Relaxed structures from a DFT study of Al(CH3CH(CH2)CH3)3I adsorbed on Al/Sc-terminated Al3Sc(111)

They can include metastable forms and reference structures, such as a clean host or a free molecule. Learned potentials proposed many of the starting structures, and made any amorphous part.

A slab (Al85C12H27ISc28), relaxed in rev-vdW-DF2 with the first 56 atoms held:
153
Lattice="15.3199 0 0 -7.66 13.2674 0 0 0 30" pbc="T T F"
Sc 0 0 6
Al 7.66 0 6
Al 2.736 0.948 6
Al 10.396 0.948 6
Sc 5.471 1.895 6
Al 13.131 1.895 6
Al 0.547 2.843 6
Al 8.207 2.843 6
Al 3.283 3.791 6
Sc 10.943 3.791 6
Al -1.641 4.738 6
Al 6.019 4.738 6
Sc 1.094 5.686 6
Al 8.754 5.686 6
Al -3.83 6.634 6
Al 3.83 6.634 6
Al -1.094 7.581 6
Sc 6.566 7.581 6
Al 1.641 8.529 6
Al 9.301 8.529 6
Sc -3.283 9.477 6
Al 4.377 9.477 6
Al -0.547 10.424 6
Al 7.113 10.424 6
Al -5.471 11.372 6
Sc 2.189 11.372 6
Al -2.736 12.32 6
Al 4.924 12.32 6
Al 6.019 0.316 8.364
Al 13.678 0.316 8.364
Al 1.094 1.264 8.364
Sc 8.754 1.264 8.364
Al 3.83 2.211 8.364
Al 11.49 2.211 8.364
Sc -1.094 3.159 8.364
Al 6.566 3.159 8.364
Al 1.641 4.107 8.364
Al 9.301 4.107 8.364
Sc 4.377 5.054 8.364
Al 12.037 5.054 8.364
Al -0.547 6.002 8.364
Al 7.113 6.002 8.364
Al 2.189 6.95 8.364
Sc 9.848 6.95 8.364
Al -2.736 7.897 8.364
Al 4.924 7.897 8.364
Sc 0 8.845 8.364
Al 7.66 8.845 8.364
Al -4.924 9.793 8.364
Al 2.736 9.793 8.364
Al -2.189 10.74 8.364
Sc 5.471 10.74 8.364
Al 0.547 11.688 8.364
Al 8.207 11.688 8.364
Sc -4.377 12.636 8.364
Al 3.283 12.636 8.364
Sc 12.031 0.632 10.722
Sc 7.669 4.431 10.711
Sc -2.19 6.313 10.722
Sc 3.292 8.232 10.697
Sc 8.759 10.116 10.727
Sc -1.09 11.996 10.72
Al 4.379 0.609 10.789
Al -0.563 1.605 10.766
Al 7.133 1.577 10.806
Sc 2.203 2.525 10.766
Al 9.821 2.499 10.784
Al 4.947 3.487 10.753
Al 12.621 3.463 10.781
Al -0.006 4.415 10.816
Al 2.722 5.407 10.77
Al 10.386 5.402 10.776
Al 5.454 6.305 10.781
Al 0.553 7.271 10.818
Al 8.24 7.272 10.782
Al -4.401 8.193 10.781
Al -1.61 9.154 10.766
Al 6.019 9.192 10.784
Al 1.072 10.08 10.781
Al -3.839 11.09 10.782
Al 3.863 11.058 10.778
Al 6.539 11.979 10.772
Al -5.999 12.938 10.752
Al 1.627 12.982 10.778
Al 3.362 3.906 13.008
Sc 10.928 3.787 13.066
Sc 6.583 7.596 13.109
Sc -3.283 9.476 13.065
Sc 2.185 11.38 13.067
Sc 7.639 13.246 13.057
Al 2.672 0.85 13.18
Sc 5.442 1.918 13.178
Al 0.462 2.777 13.167
Al -1.683 4.671 13.193
Al 6.023 4.778 13.18
Al 8.783 5.709 13.238
Al 3.874 6.67 13.164
Al -1.108 7.655 13.154
Al 1.647 8.568 13.21
Al -2.752 12.305 13.235
Al 7.664 0.021 13.26
Al 10.364 0.952 13.259
Al 13.115 1.893 13.274
Al 8.208 2.834 13.256
Al 11.481 6.634 13.277
Al 9.317 8.515 13.262
Al 4.389 9.507 13.262
Al -0.54 10.407 13.26
Al 7.091 10.428 13.265
Al -5.463 11.375 13.279
Al 4.918 12.299 13.264
Sc 1.083 5.677 13.361
H 2.421 5.562 15.146
H 0.04 6.505 15.169
H 1.243 4.175 15.365
H 6.1 7.511 15.723
I 4.083 2.253 15.829
C 1.633 5.116 15.813
H 5.804 5.048 15.855
C 0.522 6.106 16.131
H 7.658 6.697 16.136
H 1.857 7.834 16.3
H -1.008 4.559 16.354
C 6.636 6.91 16.491
H 4.023 6.759 16.627
C 5.855 5.629 16.802
C 1.03 7.358 16.848
H 0.891 2.311 16.853
C -0.638 5.451 16.883
H -1.476 6.156 16.997
H 0.225 8.101 16.957
Al 2.989 4.552 17.236
C 4.422 5.941 17.261
H 6.712 7.558 17.381
H 7.615 4.51 17.458
C 6.607 4.77 17.819
H 0.285 0.983 17.866
C 0.637 2.027 17.888
H -0.31 5.139 17.886
H 1.392 7.1 17.857
H 6.071 3.83 18.024
H -0.209 2.656 18.211
H 4.466 6.367 18.285
H 2.64 1.536 18.465
C 1.827 2.188 18.837
H 6.717 5.309 18.774
C 2.358 3.633 18.878
H 1.568 4.285 19.308
H 3.194 3.688 19.603
H 1.118 0.645 20.223
C 1.453 1.694 20.24
H 0.633 2.303 20.656
H 2.308 1.769 20.928

A slab (Al85C12H27ISc28), relaxed in rev-vdW-DF2 with the first 56 atoms held:
153
Lattice="15.3199 0 0 -7.66 13.2674 0 0 0 30" pbc="T T F"
Sc 0 0 6
Al 7.66 0 6
Al 2.736 0.948 6
Al 10.396 0.948 6
Sc 5.471 1.895 6
Al 13.131 1.895 6
Al 0.547 2.843 6
Al 8.207 2.843 6
Al 3.283 3.791 6
Sc 10.943 3.791 6
Al -1.641 4.738 6
Al 6.019 4.738 6
Sc 1.094 5.686 6
Al 8.754 5.686 6
Al -3.83 6.634 6
Al 3.83 6.634 6
Al -1.094 7.581 6
Sc 6.566 7.581 6
Al 1.641 8.529 6
Al 9.301 8.529 6
Sc -3.283 9.477 6
Al 4.377 9.477 6
Al -0.547 10.424 6
Al 7.113 10.424 6
Al -5.471 11.372 6
Sc 2.189 11.372 6
Al -2.736 12.32 6
Al 4.924 12.32 6
Al 6.019 0.316 8.364
Al 13.678 0.316 8.364
Al 1.094 1.264 8.364
Sc 8.754 1.264 8.364
Al 3.83 2.211 8.364
Al 11.49 2.211 8.364
Sc -1.094 3.159 8.364
Al 6.566 3.159 8.364
Al 1.641 4.107 8.364
Al 9.301 4.107 8.364
Sc 4.377 5.054 8.364
Al 12.037 5.054 8.364
Al -0.547 6.002 8.364
Al 7.113 6.002 8.364
Al 2.189 6.95 8.364
Sc 9.848 6.95 8.364
Al -2.736 7.897 8.364
Al 4.924 7.897 8.364
Sc 0 8.845 8.364
Al 7.66 8.845 8.364
Al -4.924 9.793 8.364
Al 2.736 9.793 8.364
Al -2.189 10.74 8.364
Sc 5.471 10.74 8.364
Al 0.547 11.688 8.364
Al 8.207 11.688 8.364
Sc -4.377 12.636 8.364
Al 3.283 12.636 8.364
Sc 12.039 0.635 10.727
Sc 7.675 4.429 10.703
Al 2.735 5.392 10.746
Sc -2.187 6.318 10.722
Sc 3.285 8.22 10.722
Sc 8.756 10.114 10.724
Sc -1.09 12.001 10.718
Al -5.999 12.939 10.749
Al 4.383 0.615 10.783
Al -0.552 1.613 10.778
Al 7.134 1.579 10.805
Sc 2.212 2.527 10.763
Al 9.829 2.502 10.784
Al 4.937 3.503 10.788
Al 12.626 3.471 10.786
Al -0.009 4.408 10.796
Al 10.39 5.406 10.778
Al 5.465 6.308 10.774
Al 0.538 7.288 10.784
Al 8.241 7.271 10.782
Al -4.397 8.195 10.781
Al -1.609 9.156 10.777
Al 6.014 9.19 10.785
Al 1.073 10.088 10.779
Al -3.84 11.093 10.783
Al 3.865 11.055 10.783
Al 6.542 11.98 10.775
Al 1.631 12.983 10.78
Al 2.684 0.836 13.149
Sc 10.94 3.792 13.068
Al 3.282 3.909 13.13
Sc 6.582 7.595 13.111
Sc -3.284 9.478 13.068
Sc 2.185 11.384 13.072
Sc 7.647 13.255 13.059
Sc 5.447 1.916 13.169
Al 0.524 2.82 13.215
Al -1.658 4.709 13.23
Al 6.039 4.778 13.156
Sc 1.088 5.699 13.182
Al 8.785 5.708 13.234
Al 3.872 6.62 13.172
Al -1.096 7.628 13.222
Al 9.318 8.512 13.249
Al 1.615 8.575 13.209
Al -2.75 12.31 13.234
Al 7.669 0.024 13.256
Al 10.372 0.957 13.258
Al 13.143 1.917 13.273
Al 8.214 2.834 13.252
Al 11.476 6.641 13.272
Al 4.383 9.503 13.267
Al -0.548 10.414 13.263
Al 7.092 10.433 13.261
Al -5.467 11.373 13.273
Al 4.924 12.302 13.266
H 1.851 6.271 15.207
H 0.731 4.817 15.383
H 6.121 7.638 15.589
I 3.967 2.526 15.689
H -0.376 7.094 15.757
H 5.722 5.182 15.88
C 1.236 5.656 15.917
H 7.602 6.777 16.169
H 3.938 6.99 16.235
C 6.571 7.063 16.431
C 0.189 6.585 16.569
H 0.783 2.662 16.697
H -1.331 5.034 16.787
C 5.696 5.85 16.767
H 1.589 8.253 16.782
C 4.239 6.264 17.018
Al 2.729 4.963 17.105
H 6.613 7.774 17.274
C -0.839 5.812 17.393
C 0.863 7.687 17.389
H 0.215 1.284 17.662
C 0.555 2.33 17.723
H 7.321 4.756 17.738
H -1.62 6.491 17.77
H 0.12 8.4 17.779
C 6.284 5.069 17.942
H 4.201 6.843 17.967
H -0.29 2.935 18.089
H 2.568 1.821 18.242
H 5.694 4.164 18.154
H -0.372 5.319 18.259
H 1.403 7.269 18.257
C 1.765 2.461 18.653
C 2.308 3.901 18.732
H 6.29 5.687 18.855
H 1.566 4.522 19.28
H 3.209 3.908 19.374
H 1.088 0.869 19.998
C 1.421 1.918 20.044
H 0.608 2.51 20.498
H 2.289 1.971 20.718

A slab (Al85C12H27ISc28), relaxed in rev-vdW-DF2 with the first 56 atoms held:
153
Lattice="15.3199 0 0 -7.66 13.2674 0 0 0 30" pbc="T T F"
Sc 0 0 6
Al 7.66 0 6
Al 2.736 0.948 6
Al 10.396 0.948 6
Sc 5.471 1.895 6
Al 13.131 1.895 6
Al 0.547 2.843 6
Al 8.207 2.843 6
Al 3.283 3.791 6
Sc 10.943 3.791 6
Al -1.641 4.738 6
Al 6.019 4.738 6
Sc 1.094 5.686 6
Al 8.754 5.686 6
Al -3.83 6.634 6
Al 3.83 6.634 6
Al -1.094 7.581 6
Sc 6.566 7.581 6
Al 1.641 8.529 6
Al 9.301 8.529 6
Sc -3.283 9.477 6
Al 4.377 9.477 6
Al -0.547 10.424 6
Al 7.113 10.424 6
Al -5.471 11.372 6
Sc 2.189 11.372 6
Al -2.736 12.32 6
Al 4.924 12.32 6
Al 6.019 0.316 8.364
Al 13.678 0.316 8.364
Al 1.094 1.264 8.364
Sc 8.754 1.264 8.364
Al 3.83 2.211 8.364
Al 11.49 2.211 8.364
Sc -1.094 3.159 8.364
Al 6.566 3.159 8.364
Al 1.641 4.107 8.364
Al 9.301 4.107 8.364
Sc 4.377 5.054 8.364
Al 12.037 5.054 8.364
Al -0.547 6.002 8.364
Al 7.113 6.002 8.364
Al 2.189 6.95 8.364
Sc 9.848 6.95 8.364
Al -2.736 7.897 8.364
Al 4.924 7.897 8.364
Sc 0 8.845 8.364
Al 7.66 8.845 8.364
Al -4.924 9.793 8.364
Al 2.736 9.793 8.364
Al -2.189 10.74 8.364
Sc 5.471 10.74 8.364
Al 0.547 11.688 8.364
Al 8.207 11.688 8.364
Sc -4.377 12.636 8.364
Al 3.283 12.636 8.364
Sc 2.181 2.532 10.721
Al 9.841 2.553 10.749
Sc 7.66 4.429 10.719
Sc -2.184 6.324 10.725
Sc 3.287 8.209 10.718
Sc 8.759 10.11 10.72
Sc -1.105 12.001 10.698
Al 4.356 0.622 10.785
Sc 12.022 0.622 10.767
Al -0.564 1.613 10.775
Al 7.128 1.579 10.779
Al 4.912 3.496 10.787
Al 12.604 3.475 10.794
Al -0.025 4.4 10.783
Al 2.771 5.363 10.783
Al 10.395 5.398 10.789
Al 5.452 6.296 10.778
Al 0.542 7.304 10.781
Al 8.248 7.265 10.782
Al -4.395 8.195 10.778
Al -1.599 9.158 10.782
Al 6.01 9.196 10.786
Al 1.087 10.1 10.807
Al 3.843 11.039 10.782
Al -3.842 11.085 10.774
Al 6.564 11.983 10.752
Al -5.98 12.948 10.774
Al 1.62 12.966 10.786
Al 7.628 0.02 13.148
Al 10.326 1.032 13.121
Sc 5.452 1.904 13.145
Sc 1.101 5.7 13.07
Sc 6.57 7.584 13.07
Sc -3.274 9.484 13.066
Al 5.035 12.26 13.147
Sc -7.639 13.266 13.059
Al 2.732 0.927 13.235
Al 13.183 1.9 13.206
Al 8.202 2.814 13.159
Sc 10.949 3.8 13.198
Al -1.601 4.727 13.221
Al 5.998 4.767 13.23
Al 8.76 5.734 13.227
Al -3.847 6.67 13.226
Al 4.4 9.482 13.247
Sc 2.204 11.408 13.175
Al -2.764 12.315 13.214
Al 0.534 2.857 13.267
Al 3.282 3.821 13.255
Al 3.839 6.622 13.259
Al -1.071 7.61 13.266
Al 1.631 8.547 13.258
Al 9.316 8.521 13.266
Al -0.539 10.419 13.255
Al 7.12 10.42 13.27
Al -5.451 11.39 13.267
H 11.623 2.94 15.346
H 10.029 3.85 15.316
H 5.811 2.596 15.377
H 7.467 0.72 15.746
H 5.019 0.982 15.716
I 2.957 12.887 15.718
H 11.861 5.444 15.768
C 10.887 3.516 15.957
C 5.659 1.785 16.128
H 7.835 3.228 16.272
C 7.014 1.256 16.607
H -1.766 3.858 16.643
C 11.565 4.749 16.585
H 5.094 2.269 16.943
H 9.68 5.802 16.915
C 7.952 2.404 17.007
Al 9.93 2.198 17.177
C -2.468 4.372 17.32
H -1.503 12.678 17.398
C 10.586 5.517 17.475
C 6.819 0.23 17.722
H -1.964 5.271 17.708
H 11.043 6.439 17.867
H 7.597 2.83 17.97
H 0.117 13.055 18.03
H 12.651 3.702 18.17
H 10.271 4.911 18.343
H 6.366 0.703 18.609
H 2.156 12.41 18.618
H 11.811 1.399 18.785
C 10.776 1.766 18.92
H 10.898 2.778 19.363
H 3.607 12.374 19.638
C 2.542 12.659 19.617
C 10.044 0.878 19.944
H 8.963 1.118 19.919
H 2.01 12.03 20.348
H 11.617 0.933 21.449
C 10.539 1.151 21.37
H 10.39 2.205 21.648
H 10.013 0.526 22.108

A slab (Al85C12H27ISc28), relaxed in rev-vdW-DF2 with the first 56 atoms held:
153
Lattice="15.3199 0 0 -7.66 13.2674 0 0 0 30" pbc="T T F"
Sc 0 0 6
Al 7.66 0 6
Al 2.736 0.948 6
Al 10.396 0.948 6
Sc 5.471 1.895 6
Al 13.131 1.895 6
Al 0.547 2.843 6
Al 8.207 2.843 6
Al 3.283 3.791 6
Sc 10.943 3.791 6
Al -1.641 4.738 6
Al 6.019 4.738 6
Sc 1.094 5.686 6
Al 8.754 5.686 6
Al -3.83 6.634 6
Al 3.83 6.634 6
Al -1.094 7.581 6
Sc 6.566 7.581 6
Al 1.641 8.529 6
Al 9.301 8.529 6
Sc -3.283 9.477 6
Al 4.377 9.477 6
Al -0.547 10.424 6
Al 7.113 10.424 6
Al -5.471 11.372 6
Sc 2.189 11.372 6
Al -2.736 12.32 6
Al 4.924 12.32 6
Al 6.019 0.316 8.364
Al 13.678 0.316 8.364
Al 1.094 1.264 8.364
Sc 8.754 1.264 8.364
Al 3.83 2.211 8.364
Al 11.49 2.211 8.364
Sc -1.094 3.159 8.364
Al 6.566 3.159 8.364
Al 1.641 4.107 8.364
Al 9.301 4.107 8.364
Sc 4.377 5.054 8.364
Al 12.037 5.054 8.364
Al -0.547 6.002 8.364
Al 7.113 6.002 8.364
Al 2.189 6.95 8.364
Sc 9.848 6.95 8.364
Al -2.736 7.897 8.364
Al 4.924 7.897 8.364
Sc 0 8.845 8.364
Al 7.66 8.845 8.364
Al -4.924 9.793 8.364
Al 2.736 9.793 8.364
Al -2.189 10.74 8.364
Sc 5.471 10.74 8.364
Al 0.547 11.688 8.364
Al 8.207 11.688 8.364
Sc -4.377 12.636 8.364
Al 3.283 12.636 8.364
Sc 12.038 0.633 10.721
Sc 2.181 2.539 10.7
Sc 7.667 4.43 10.718
Sc -2.184 6.321 10.722
Sc 3.285 8.214 10.725
Sc 8.753 10.106 10.72
Al -3.843 11.042 10.746
Al 1.651 12.972 10.746
Al 4.353 0.631 10.787
Al -0.559 1.599 10.784
Al 7.134 1.595 10.784
Al 9.825 2.501 10.788
Al 4.922 3.49 10.804
Al 12.62 3.469 10.782
Al -0.025 4.399 10.78
Al 2.777 5.367 10.783
Al 10.393 5.398 10.775
Al 5.454 6.293 10.782
Al 0.539 7.299 10.779
Al 8.246 7.259 10.779
Al -4.388 8.191 10.789
Al -1.618 9.162 10.792
Al 6.01 9.187 10.779
Al 1.071 10.086 10.778
Al 3.874 11.05 10.775
Sc -1.102 12.025 10.766
Al 6.55 11.989 10.791
Al -6 12.95 10.778
Sc 15.31 0.005 13.138
Al 2.707 0.946 13.145
Sc 10.95 3.793 13.069
Sc 1.105 5.684 13.067
Sc 6.567 7.571 13.07
Sc 2.216 11.37 13.058
Al -2.831 12.27 13.127
Al 7.793 0.019 13.15
Sc 5.477 1.864 13.176
Al 8.23 2.84 13.241
Al 0.525 2.867 13.224
Al 11.462 6.615 13.222
Al -1.045 7.588 13.219
Al 9.288 8.486 13.222
Sc -3.278 9.469 13.187
Al -0.498 10.414 13.203
Al 7.093 10.413 13.246
Al -5.465 11.408 13.171
Al 10.406 0.957 13.271
Al 13.142 1.924 13.251
Al 3.292 3.805 13.252
Al -1.633 4.725 13.273
Al 6.006 4.734 13.256
Al 8.771 5.695 13.262
Al 3.843 6.609 13.257
Al 1.634 8.532 13.271
Al 4.398 9.489 13.267
Al 4.933 12.298 13.255
H -4.15 9.693 15.294
H -2.315 9.848 15.307
H 7.806 12.562 15.457
H 2.431 0.3 15.738
I 5.679 0.252 15.711
H 0.084 1.077 15.833
H -3.235 7.486 15.803
C -3.225 9.652 15.926
C 0.364 0.08 16.218
H -5.869 11.144 16.312
H -0.95 8.157 16.503
C 1.838 0.014 16.632
C -3.127 8.264 16.59
C -5.416 11.855 17.037
H 10.064 8.198 17.083
Al -3.516 11.251 17.141
H 7.352 13.115 17.062
C -1.762 8.041 17.241
H 1.866 2.063 17.377
C -4.28 8.053 17.575
C 2.135 1.05 17.715
H -1.69 7.026 17.661
H 3.202 1.056 17.983
H 11.057 7.037 17.998
H -5.896 11.611 18.008
H -1.58 8.76 18.054
H -1.25 11.366 18.241
H -4.217 8.761 18.421
H 1.559 0.834 18.631
C -2.267 11.432 18.673
H 5.207 0.304 18.981
H -2.365 10.519 19.297
C -2.362 12.657 19.6
H -0.205 12.927 19.82
H -4.524 12.462 19.909
C -3.599 12.568 20.496
C -1.098 12.814 20.453
H 3.957 0.194 21.131
H 6.498 0.426 21.114
H -0.951 11.924 21.086
H -3.522 11.691 21.161
